Relaxed structures: Fm-3m Na2Se(111) on Pnma SrCaSi(001)

2 cells of Na2Se(111) on 1 of SrCaSi(001), with [10-1] along [010]; the film is strained by +3.1% and −2.2% in the plane and −0.1% along its normal. The learned potential PET-MAD placed the film on the substrate, for up to three pairs of terminations. DFT then relaxed up to 6 Å on each side of the interface, with the rest of the substrate held and the rest of the film rigid, and the same atoms of each slab alone.

The interface (10 Ca, 20 Na, 10 Se, 10 Si and 10 Sr atoms), relaxed in r2SCAN+rVV10:
60
Lattice="4.911 0 0 0 8.0662 0 0 0 53.76" pbc="T T F"
Sr 3.684 3.732 6.644
Si 1.227 1.974 7.458
Ca 1.221 7.08 7.472
Ca 3.683 1.132 8.922
Si 3.678 6.144 9.076
Sr 1.227 3.935 9.855
Sr 1.23 7.945 11.137
Si 3.683 2.153 11.81
Ca 3.683 5.225 12.101
Ca 1.228 2.841 13.45
Si 1.228 5.913 13.741
Sr 3.683 0.173 14.409
Sr 3.683 4.206 15.695
Si 1.228 1.88 16.362
Ca 1.228 6.874 16.654
Ca 3.683 1.192 18.003
Si 3.683 6.186 18.294
Sr 1.228 3.86 18.962
Sr 1.228 7.893 20.248
Si 3.683 2.153 20.915
Ca 3.683 5.225 21.207
Ca 1.228 2.841 22.555
Si 1.228 5.913 22.847
Sr 3.683 0.165 23.532
Sr 3.682 4.191 24.794
Si 1.226 1.928 25.55
Ca 1.226 6.923 25.701
Ca 3.681 1.154 27.207
Si 3.681 6.177 27.255
Sr 1.226 4.106 28.032
Na 1.228 7.678 28.987
Se 3.672 2.048 30.132
Na 3.678 4.967 30.057
Se 1.222 5.801 31.016
Na 1.217 2.994 31.586
Na 3.677 7.483 31.586
Na 3.672 1.989 33.697
Na 1.218 5.973 33.737
Se 1.217 3.275 34.605
Se 3.673 7.308 34.605
Na 1.218 0.565 35.575
Na 3.673 4.598 35.575
Na 1.218 3.295 37.518
Na 3.673 7.328 37.518
Se 1.217 0.587 38.491
Se 3.673 4.62 38.491
Na 3.673 1.909 39.461
Na 1.218 5.942 39.461
Na 1.218 0.607 41.404
Na 3.673 4.64 41.404
Se 3.673 1.931 42.377
Se 1.217 5.964 42.377
Na 1.212 3.247 43.347
Na 3.667 7.28 43.347
Na 3.682 1.958 45.272
Na 1.226 5.991 45.272
Se 1.221 3.28 46.294
Se 3.677 7.313 46.294
Na 1.22 0.571 47.157
Na 3.676 4.604 47.157

The strained slab of Fm-3m Na2Se(111) alone (20 Na and 10 Se atoms), relaxed in r2SCAN+rVV10:
30
Lattice="4.911 0 0 0 8.0662 0 0 0 30.72" pbc="T T F"
Na 1.216 0.608 6.7
Na 3.67 4.64 6.707
Se 3.668 1.929 7.556
Se 1.217 5.961 7.56
Na 1.214 3.258 8.578
Na 3.671 7.292 8.572
Na 3.667 1.964 10.49
Na 1.212 6 10.491
Se 1.213 3.284 11.468
Se 3.668 7.317 11.468
Na 1.213 0.574 12.437
Na 3.668 4.607 12.437
Na 1.213 3.304 14.38
Na 3.669 7.337 14.38
Se 1.213 0.596 15.354
Se 3.668 4.629 15.354
Na 3.668 1.918 16.323
Na 1.213 5.951 16.323
Na 1.213 0.616 18.266
Na 3.669 4.649 18.266
Se 3.668 1.94 19.239
Se 1.213 5.973 19.239
Na 1.207 3.256 20.21
Na 3.663 7.289 20.21
Na 3.677 1.967 22.134
Na 1.222 6 22.134
Se 1.217 3.289 23.156
Se 3.672 7.322 23.156
Na 1.216 0.58 24.02
Na 3.671 4.613 24.02
